Relaxed crystal structures

CuBTe2 (I-42d), relaxed in r2SCAN:
{"group": "I-42d", "cell": {"a": 5.676, "c": 10.748}, "sites": [["Cu", "4a", 0, 0, 0], ["B", "4b", 0, 0, 0.5], ["Te", "8d", 0.2845, 0.25, 0.125]]}

Cu4Re6Te3S8 (R-3c), relaxed in r2SCAN:
{"group": "R-3c", "cell": {"a": 9.938, "c": 32.949}, "sites": [["Re", "36f", 0.1638, 0.0311, 0.0324], ["S", "36f", 0.2433, 0.3091, 0.0296], ["S", "12c", 0, 0, 0.089], ["Te", "18e", 0.7414, 0, 0.25], ["Cu", "18e", 0.2601, 0, 0.25], ["Cu", "6a", 0, 0, 0.25]]}

LiCu3Re6Te3S8 (R-3c), relaxed in r2SCAN:
{"group": "R-3c", "cell": {"a": 9.985, "c": 33.003}, "sites": [["Re", "36f", 0.1627, 0.0297, 0.0323], ["S", "36f", 0.2434, 0.307, 0.0295], ["S", "12c", 0, 0, 0.0889], ["Te", "18e", 0.7401, 0, 0.25], ["Cu", "18e", 0.2639, 0, 0.25], ["Li", "6a", 0, 0, 0.25]]}

TlCu3Re6Te3Se3S5 (R3c), relaxed in r2SCAN:
{"group": "R3c", "cell": {"a": 9.532, "c": 34.41}, "sites": [["Re", "18b", 0.1717, 0.0305, 0.0316], ["Re", "18b", 0.8286, 0.9698, 0.9682], ["Te", "18b", 0.2891, 0.362, 0.0298], ["S", "18b", 0.7454, 0.6754, 0.9727], ["S", "6a", 0, 0, 0.0849], ["S", "6a", 0, 0, 0.9151], ["Se", "18b", 0.7313, -0.0149, 0.2529], ["Cu", "18b", 0.2395, 0.0148, 0.2618], ["Tl", "6a", 0, 0, 0.1866]]}

KCu3Re6Te3S8 (R3c), relaxed in r2SCAN:
{"group": "R3c", "cell": {"a": 9.87, "c": 33.476}, "sites": [["Re", "18b", 0.1646, 0.0297, 0.0323], ["Re", "18b", 0.8345, 0.9694, 0.9685], ["S", "18b", 0.2477, 0.3094, 0.0302], ["S", "18b", 0.7559, 0.6866, 0.9716], ["S", "6a", 0, 0, 0.0875], ["S", "6a", 0, 0, 0.9129], ["Te", "18b", 0.7408, -0.0096, 0.2524], ["Cu", "18b", 0.2693, 0.0135, 0.2531], ["K", "6a", 0, 0, 0.1787]]}

Cu3ZnRe6AsTe3S7 (R3c), relaxed in r2SCAN:
{"group": "R3c", "cell": {"a": 9.968, "c": 33.117}, "sites": [["Re", "18b", 0.1629, 0.0303, 0.0322], ["Re", "18b", 0.8365, 0.9693, 0.9673], ["S", "18b", 0.2439, 0.3061, 0.0295], ["S", "18b", 0.7568, 0.692, 0.97], ["As", "6a", 0, 0, 0.0936], ["S", "6a", 0, 0, 0.911], ["Te", "18b", 0.7269, -0.0219, 0.2545], ["Cu", "18b", 0.2762, 0.03, 0.2494], ["Zn", "6a", 0, 0, 0.2408]]}

LiCu3Re6Te3Se6S2 (R-3c), relaxed in r2SCAN:
{"group": "R-3c", "cell": {"a": 9.977, "c": 34.253}, "sites": [["Re", "36f", 0.1647, 0.0327, 0.0316], ["Se", "36f", 0.2516, 0.3274, 0.0289], ["S", "12c", 0, 0, 0.0855], ["Te", "18e", 0.7381, 0, 0.25], ["Cu", "18e", 0.2551, 0, 0.25], ["Li", "6a", 0, 0, 0.25]]}

LiCu3Tc6Te3S8 (R-3c), relaxed in r2SCAN:
{"group": "R-3c", "cell": {"a": 9.947, "c": 32.947}, "sites": [["Tc", "36f", 0.1621, 0.0297, 0.0321], ["S", "36f", 0.2428, 0.3062, 0.0294], ["S", "12c", 0, 0, 0.0883], ["Te", "18e", 0.7399, 0, 0.25], ["Cu", "18e", 0.2653, 0, 0.25], ["Li", "6a", 0, 0, 0.25]]}

Cu2BeRe6Te3S8 (C2/c), relaxed in r2SCAN:
{"group": "C2/c", "cell": {"a": 16.842, "b": 9.845, "c": 12.363, "beta": 117.56}, "sites": [["Cu", "8f", 0.1294, 0.1258, 0.2445], ["Be", "4e", 0, 0.5188, 0.25], ["Re", "8f", 0.1495, 0.1524, 0.9002], ["Re", "8f", 0.1963, 0.3048, 0.0941], ["Re", "8f", 0.2041, 0.399, 0.902], ["Te", "4e", 0, 0.0018, 0.25], ["Te", "8f", 0.1205, 0.3827, 0.2483], ["S", "8f", 0.0602, 0.3421, 0.902], ["S", "8f", 0.1522, 0.0619, 0.0839], ["S", "8f", 0.1651, 0.2481, 0.733], ["S", "8f", 0.2476, 0.4705, 0.5876]]}

NaCu3Re6Te3S8 (R-3c), relaxed in r2SCAN:
{"group": "R-3c", "cell": {"a": 10.19, "c": 33.055}, "sites": [["Re", "36f", 0.1575, 0.0241, 0.0323], ["S", "36f", 0.2447, 0.2973, 0.0294], ["S", "12c", 0, 0, 0.0888], ["Te", "18e", 0.7282, 0, 0.25], ["Cu", "18e", 0.269, 0, 0.25], ["Na", "6a", 0, 0, 0.25]]}
